Relaxed surfaces of ZnNi3 (Pm-3m)

Miller indices refer to the conventional cell with roughly a = 3.5 Å. A slab's termination, or an adsorbate's site, needn't be the most stable one. Unless it was free, the lattice is the bulk crystal's, which may come from another functional.

A (111) slab (15 Ni and 5 Zn atoms, net moment 7.5 μB), relaxed in r2SCAN:
20
Lattice="4.9955 0 0 2.4977 4.3262 0 0 0 22.1376" pbc="T T F"
Zn 0 0 6.905
Ni 2.498 0.006 7.056
Ni 1.254 2.16 7.056
Ni 3.741 2.16 7.056
Ni 1.235 0.713 9.025
Ni 3.76 0.713 9.025
Ni 2.498 2.9 9.025
Zn 4.995 2.884 9.062
Zn 2.498 1.442 11.069
Ni 4.995 1.442 11.069
Ni 3.747 3.605 11.069
Ni 6.244 3.605 11.069
Zn 0 0 13.076
Ni 3.76 2.171 13.113
Ni 6.231 2.171 13.113
Ni 4.995 4.31 13.113
Ni 1.254 0.724 15.082
Ni 3.741 0.724 15.082
Ni 2.498 2.878 15.082
Zn 4.995 2.884 15.233

A (100) slab (9 Ni and 3 Zn atoms, net moment 4.7 μB), relaxed in r2SCAN with the first 4 atoms held:
12
Lattice="3.5323 0 0 0 3.5323 0 0 0 22.8108" pbc="T T F"
Ni 1.766 0 10.522
Ni 0 1.766 10.522
Zn 0 0 12.289
Ni 1.766 1.766 12.289
Ni 1.766 0 7.024
Ni 0 1.766 7.024
Ni 1.766 1.766 8.712
Zn 0 0 8.779
Ni 1.766 0 14.065
Ni 0 1.766 14.065
Ni 1.766 1.766 15.709
Zn 0 0 15.869

A (221) slab (54 Ni and 18 Zn atoms, net moment 27.7 μB), relaxed in r2SCAN:
72
Lattice="4.9955 0 0 0 14.9864 0 0 0 24.577" pbc="T T F"
Ni 1.24 1.135 7.14
Ni 3.756 1.135 7.14
Zn 2.498 14.037 7.491
Zn 0 6.711 7.592
Ni 2.498 6.645 7.723
Ni 0 14.117 7.658
Ni 1.225 4.645 8.242
Ni 3.77 4.645 8.242
Ni 1.245 12.056 8.253
Ni 3.751 12.056 8.253
Zn 0 9.94 8.633
Ni 0 2.549 8.689
Zn 2.498 2.568 8.682
Ni 2.498 10.009 8.799
Ni 1.261 0.412 9.341
Ni 3.734 0.412 9.341
Ni 1.248 7.939 9.33
Ni 3.748 7.939 9.33
Ni 2.498 13.332 9.938
Ni 0 5.858 9.96
Zn 2.498 5.851 10.006
Zn 0 13.322 9.985
Ni 1.252 3.739 10.515
Ni 3.743 3.739 10.515
Ni 1.235 11.21 10.517
Ni 3.761 11.21 10.517
Zn 0 1.664 11.087
Ni 2.498 1.66 11.069
Zn 2.498 9.144 11.129
Ni 0 9.153 11.104
Ni 1.246 7.092 11.724
Ni 3.75 7.092 11.724
Ni 1.253 14.579 11.706
Ni 3.742 14.579 11.706
Zn 0 4.995 12.289
Ni 2.498 4.995 12.289
Ni 0 12.489 12.289
Zn 2.498 12.489 12.289
Ni 1.246 2.899 12.853
Ni 3.75 2.899 12.853
Ni 1.253 10.398 12.871
Ni 3.742 10.398 12.871
Zn 2.498 0.847 13.448
Ni 0 0.838 13.473
Zn 0 8.327 13.49
Ni 2.498 8.33 13.508
Ni 1.252 6.252 14.062
Ni 3.743 6.252 14.062
Ni 1.235 13.767 14.06
Ni 3.761 13.767 14.06
Ni 0 4.133 14.617
Zn 2.498 4.14 14.571
Ni 2.498 11.645 14.639
Zn 0 11.656 14.592
Ni 1.248 2.052 15.247
Ni 3.748 2.052 15.247
Ni 1.261 9.579 15.236
Ni 3.734 9.579 15.236
Ni 2.498 14.969 15.778
Zn 0 0.051 15.944
Ni 0 7.442 15.888
Zn 2.498 7.423 15.895
Ni 1.225 5.346 16.335
Ni 3.77 5.346 16.335
Ni 1.245 12.921 16.324
Ni 3.751 12.921 16.324
Ni 2.498 3.346 16.854
Ni 0 10.861 16.919
Zn 0 3.28 16.985
Zn 2.498 10.941 17.086
Ni 1.24 8.856 17.437
Ni 3.756 8.856 17.437

A (110) slab (30 Ni and 10 Zn atoms, net moment 15.1 μB), relaxed in r2SCAN:
40
Lattice="4.9955 0 0 0 7.0647 0 0 0 26.4687" pbc="T T F"
Ni 1.238 5.299 7.214
Ni 3.757 5.299 7.214
Zn 0 0.141 8.16
Zn 0 3.392 8.16
Ni 2.498 3.537 8.294
Ni 2.498 7.06 8.294
Ni 1.261 1.766 9.474
Ni 3.735 1.766 9.474
Ni 1.23 5.299 9.512
Ni 3.765 5.299 9.512
Ni 0 3.536 10.727
Ni 0 7.061 10.727
Zn 2.498 0.002 10.762
Zn 2.498 3.531 10.762
Ni 1.246 1.766 11.974
Ni 3.75 1.766 11.974
Ni 1.243 5.299 11.999
Ni 3.752 5.299 11.999
Zn 0 0 13.234
Ni 2.498 0 13.234
Zn 0 3.532 13.234
Ni 2.498 3.532 13.234
Ni 1.243 1.766 14.469
Ni 3.752 1.766 14.469
Ni 1.246 5.299 14.495
Ni 3.75 5.299 14.495
Ni 0 0.004 15.741
Ni 0 3.529 15.741
Zn 2.498 3.534 15.707
Zn 2.498 7.063 15.707
Ni 1.23 1.766 16.957
Ni 3.765 1.766 16.957
Ni 1.261 5.299 16.995
Ni 3.735 5.299 16.995
Ni 2.498 0.004 18.175
Ni 2.498 3.528 18.175
Zn 0 3.673 18.308
Zn 0 6.924 18.308
Ni 1.238 1.766 19.255
Ni 3.757 1.766 19.255
